Relaxed point defects in NbAlO4 (C2/m)

Each is one defect in a periodic cell, named by the atoms that it adds and removes. Nearby atoms may have rearranged, and its site needn't be the most stable one. Unless it was free, the lattice is the bulk crystal's, which may come from another functional.

One O vacancy (Al16Nb16O63), relaxed in r2SCAN:
95
Lattice="1.8622 7.5387 -6.3423 1.8622 -7.5387 -6.3423 -15.5525 0 12.5918" pbc="T T T"
Al 1.974 0 -10.634
O 1.835 -3.767 -8.718
O 1.822 0 -8.7
O 1.835 3.767 -8.718
Nb 0.076 0 -7.93
O 0.289 -3.764 -6.171
O 0.278 0 -6.166
O 0.289 3.764 -6.171
Nb -2.266 -1.884 -4.752
Nb -2.266 1.884 -4.752
O -0.294 -5.652 -4.389
O -0.303 -1.883 -4.389
O -6.214 0 -4.427
O -0.303 1.883 -4.389
O -0.294 5.652 -4.389
O -1.89 -3.766 -4.262
Al 0.101 -3.764 -4.305
O -1.888 0 -4.265
Al 0.087 0 -4.302
O -1.89 3.766 -4.262
Al 0.101 3.764 -4.305
O -4.011 -1.867 -3.957
O -4.011 1.867 -3.957
O -5.946 -1.869 -2.412
O -0.027 0 -2.366
O -5.946 1.869 -2.412
O -8.063 0 -2.166
O -2.161 -5.655 -2.082
O -2.151 -1.883 -2.067
O -2.151 1.883 -2.067
O -2.161 5.655 -2.082
Al -4.137 -5.658 -2.039
O -3.745 -3.769 -1.956
Al -4.139 -1.881 -2.031
Al -4.139 1.881 -2.031
O -3.745 3.769 -1.956
Al -4.137 5.658 -2.039
O -3.739 0 -1.934
Nb -1.778 -3.769 -1.594
Nb -7.692 -1.871 -1.619
Nb -1.772 0 -1.579
Nb -7.692 1.871 -1.619
Nb -1.778 3.769 -1.594
O -10.1 0 -0.254
O -4.343 -5.655 -0.176
O -4.328 -1.893 -0.169
O -4.328 1.893 -0.169
O -4.343 5.655 -0.176
O -7.46 -5.703 0.118
O -7.46 5.703 0.118
O -7.501 -1.813 0.169
O -1.546 0 0.185
O -7.501 1.813 0.169
Nb -10.043 -3.767 1.532
Nb -10.069 0 1.53
Nb -10.043 3.767 1.532
Nb -4.112 -1.884 1.593
Nb -4.112 1.884 1.593
O -8.046 -3.85 1.883
O -8.046 3.85 1.883
O -9.677 -5.662 2.028
Al -7.679 -5.699 1.989
Al -7.657 -2.089 1.988
O -9.606 -1.891 1.989
O -9.606 1.891 1.989
Al -7.657 2.089 1.988
O -9.677 5.662 2.028
Al -7.679 5.699 1.989
O -3.749 0 2.082
O -11.791 -3.768 2.333
O -11.791 3.768 2.333
O -5.877 -1.898 2.365
O -11.806 0 2.395
O -5.877 1.898 2.365
O -7.795 -1.891 3.874
O -7.795 1.891 3.874
O -9.908 -3.772 4.239
O -9.89 0 4.168
O -9.908 3.772 4.239
O -11.506 -5.645 4.335
Al -11.905 -3.77 4.254
Al -11.915 0 4.269
Al -11.905 3.77 4.254
O -11.506 5.645 4.335
O -11.502 -1.887 4.355
O -5.616 0 4.383
O -11.502 1.887 4.355
Nb -9.545 -1.876 4.699
Nb -9.545 1.876 4.699
O -12.118 -3.769 6.115
O -12.104 0 6.125
O -12.118 3.769 6.115
Nb -11.919 0 7.897
O -13.67 0 8.67
Al -13.767 0 10.594
